Relaxed structures: Sc4Co3Ga

One point defect at a time was put into Sc4Co3Ga: Co vacancy (site 1 of 2); Co-on-Ga antisite. The perfect cell has 32 atoms. Its lattice was held, and the atoms relaxed.

Sc4Co3Ga (P4/mmm), spin-polarized, relaxed in r2SCAN (doubtful):
{"group": "P4/mmm", "cell": {"a": 3.186, "c": 12.936}, "sites": [["Co", "1c", 0.5, 0.5, 0], ["Co", "2h", 0.5, 0.5, 0.2471], ["Ga", "1d", 0.5, 0.5, 0.5], ["Sc", "2g", 0, 0, 0.1201], ["Sc", "2g", 0, 0, 0.3591]]}

A neutral Co vacancy (site 1 of 2) in Sc4Co3Ga (P4/mmm), 32-atom cell, spin-polarized, relaxed in PBEsol:
{"group": "I4/mmm", "cell": {"a": 6.227, "c": 25.531}, "sites": [["Co", "2a", 0, 0, 0], ["Co", "4c", 0, 0.5, 0], ["Co", "4e", 0, 0, 0.1179], ["Co", "4e", 0, 0, 0.3748], ["Co", "8g", 0, 0.5, 0.12], ["Ga", "4d", 0, 0.5, 0.25], ["Ga", "4e", 0, 0, 0.2526], ["Sc", "16m", 0.2477, 0.2477, 0.1782], ["Sc", "16m", 0.2488, 0.2488, 0.4405]]}

A neutral Co vacancy (site 1 of 2) in Sc4Co3Ga (P4/mmm), 32-atom cell, spin-polarized, relaxed in r2SCAN (doubtful):
{"group": "I4/mmm", "cell": {"a": 6.372, "c": 25.872}, "sites": [["Co", "2a", 0, 0, 0], ["Co", "4c", 0, 0.5, 0], ["Co", "4e", 0, 0, 0.1217], ["Co", "4e", 0, 0, 0.3749], ["Co", "8g", 0, 0.5, 0.122], ["Ga", "4d", 0, 0.5, 0.25], ["Ga", "4e", 0, 0, 0.2507], ["Sc", "16m", 0.2483, 0.2483, 0.0605], ["Sc", "16m", 0.2496, 0.2496, 0.1797]]}

A neutral Co-on-Ga antisite in Sc4Co3Ga (P4/mmm), 32-atom cell, spin-polarized, relaxed in PBEsol:
{"group": "I4/mmm", "cell": {"a": 6.227, "c": 25.531}, "sites": [["Co", "2b", 0, 0, 0.5], ["Co", "4d", 0, 0.5, 0.25], ["Co", "4e", 0, 0, 0.1278], ["Co", "4e", 0, 0, 0.2502], ["Co", "4e", 0, 0, 0.371], ["Co", "8g", 0, 0.5, 0.1282], ["Ga", "2a", 0, 0, 0], ["Ga", "4c", 0, 0.5, 0], ["Sc", "16m", 0.2456, 0.2456, 0.4305], ["Sc", "16m", 0.2496, 0.2496, 0.1898]]}

A neutral Co-on-Ga antisite in Sc4Co3Ga (P4/mmm), 32-atom cell, spin-polarized, relaxed in r2SCAN (doubtful):
{"group": "I4/mmm", "cell": {"a": 6.372, "c": 25.872}, "sites": [["Co", "2b", 0, 0, 0.5], ["Co", "4d", 0, 0.5, 0.25], ["Co", "4e", 0, 0, 0.1254], ["Co", "4e", 0, 0, 0.2501], ["Co", "4e", 0, 0, 0.3728], ["Co", "8g", 0, 0.5, 0.1262], ["Ga", "2a", 0, 0, 0], ["Ga", "4c", 0, 0.5, 0], ["Sc", "16m", 0.246, 0.246, 0.4309], ["Sc", "16m", 0.2497, 0.2497, 0.1896]]}
